Relaxed structures: In0.25Ga0.75As/In0.25Al0.75As0.4375P0.5625 on In0.125Al0.875As(001)

Each layer is strained to the substrate's lattice, and an alloy is one quasirandom cell.

Bulk In0.25Al0.75As0.4375P0.5625, strained in its (001) plane (12 Al, 7 As, 4 In and 9 P atoms), relaxed in r2SCAN+rVV10:
32
Lattice="8.0865 0 0 0 8.0865 0 0 0 11.1572" pbc="T T T"
Al 0.031 4.097 0.645
Al 8.073 8.048 0.596
Al 4.002 4.095 0.715
Al 4.054 8.044 0.662
P 1.997 4.156 2.018
As 6.08 4.16 2.039
As 1.991 7.987 1.995
As 6.093 7.97 2.017
In 6.129 2.01 3.508
In 1.956 2.059 3.459
Al 1.994 6.038 3.492
Al 6.086 6.078 3.546
P 4.036 6.146 4.794
P 0.001 6.051 4.883
As 4.025 1.935 4.998
P 0.018 2.034 5.084
Al 8.077 4.088 6.303
Al 0.033 8.039 6.26
Al 4.01 7.985 6.309
In 4.066 4.134 6.36
P 2.001 7.96 7.599
P 1.905 4.153 7.681
As 6.086 8.066 7.684
P 6.193 4.056 7.765
In 1.97 1.998 9.031
Al 1.95 6.073 9.036
Al 6.13 2.054 9.086
Al 6.135 6.029 9.082
P 0.014 6.067 10.423
As 4.028 6.05 10.381
As 4.127 2.041 10.519
P 8.008 2.032 10.547

A superlattice of the two layers (18 Al, 35 As, 17 Ga, 13 In and 13 P atoms), relaxed in r2SCAN:
96
Lattice="8.0865 0 0 0 8.0865 0 0 0 34.1404" pbc="T T T"
Ga 8.048 4.08 0.705
Ga 4.077 7.995 0.733
In 8.058 8.044 0.696
Ga 4.077 4.112 0.755
As 2.006 4.077 2.045
As 2.111 8.051 2.124
As 6.073 4.067 2.212
As 5.985 8.065 2.274
In 2.035 2.043 3.642
Ga 6.047 2.034 3.653
In 2.023 6.041 3.715
Ga 6.058 6.053 3.666
As 4.132 2.03 5.178
As 7.995 2.019 5.155
As 4.158 6.054 5.176
As 7.968 6.065 5.171
Ga 8.03 4.048 6.558
Ga 4.094 4.052 6.555
Ga 4.095 8.075 6.56
Ga 8.033 8.079 6.562
As 2.032 4.125 7.871
As 2.022 8 7.892
As 6.064 0.005 8.028
As 6.049 4.038 8.006
In 2.043 2.031 9.405
Ga 6.049 2.036 9.406
Ga 2.041 6.05 9.382
Ga 6.054 6.052 9.4
As 7.979 2.108 10.847
As 8.078 5.982 10.762
As 4.063 6.07 10.84
As 4.156 2.015 10.923
Ga 4.093 4.056 12.272
Ga 8.026 4.061 12.275
Ga 4.109 8.073 12.298
In 8.022 8.068 12.309
As 2.018 4.031 13.559
As 2.124 0.02 13.667
As 6.052 4.06 13.779
As 5.966 8.085 13.903
In 2.04 2.059 15.239
In 2.047 6.037 15.183
Ga 6.031 6.035 15.245
Ga 6.035 2.066 15.267
As 7.999 2.054 16.748
As 4.115 6.037 16.744
As 8.006 6.05 16.666
As 4.121 2.062 16.806
Al 8.055 8.057 18.048
Al 0.005 4.095 18.134
Al 4.069 8.065 18.109
Al 4.025 4.081 18.194
As 1.992 7.986 19.425
As 6.077 4.148 19.538
P 1.999 4.162 19.466
As 6.09 7.987 19.485
In 1.958 2.057 20.9
Al 1.997 6.043 20.937
In 6.127 2.005 20.998
Al 6.082 6.087 21.005
P 4.033 6.151 22.246
P 0.004 6.055 22.326
As 4.012 1.936 22.46
P 0.031 2.036 22.537
Al 8.081 4.092 23.747
Al 0.036 8.04 23.699
In 4.064 4.139 23.813
Al 4.006 7.985 23.759
P 1.996 7.959 25.034
P 1.9 4.154 25.129
As 6.092 8.067 25.116
P 6.199 4.057 25.21
In 1.965 1.99 26.465
Al 6.138 2.048 26.522
Al 6.144 6.037 26.516
Al 1.944 6.081 26.467
As 4.025 6.063 27.786
As 4.126 2.025 27.934
P 0.019 6.077 27.861
P 8.011 2.017 27.991
Al 0.041 4.097 29.217
Al 3.994 4.097 29.243
Al 4.051 8.035 29.247
Al 8.078 8.041 29.218
As 6.059 4.176 30.546
P 2.021 4.153 30.569
As 2.012 7.98 30.617
As 6.074 7.953 30.617
In 6.088 2.049 32.018
In 2.005 2.081 32.045
Al 2.033 5.998 32.08
Al 6.057 6.029 32.113
P 8.08 5.952 33.372
P 8.072 2.128 33.538
P 4.055 6.04 33.452
As 4.066 2.022 33.617
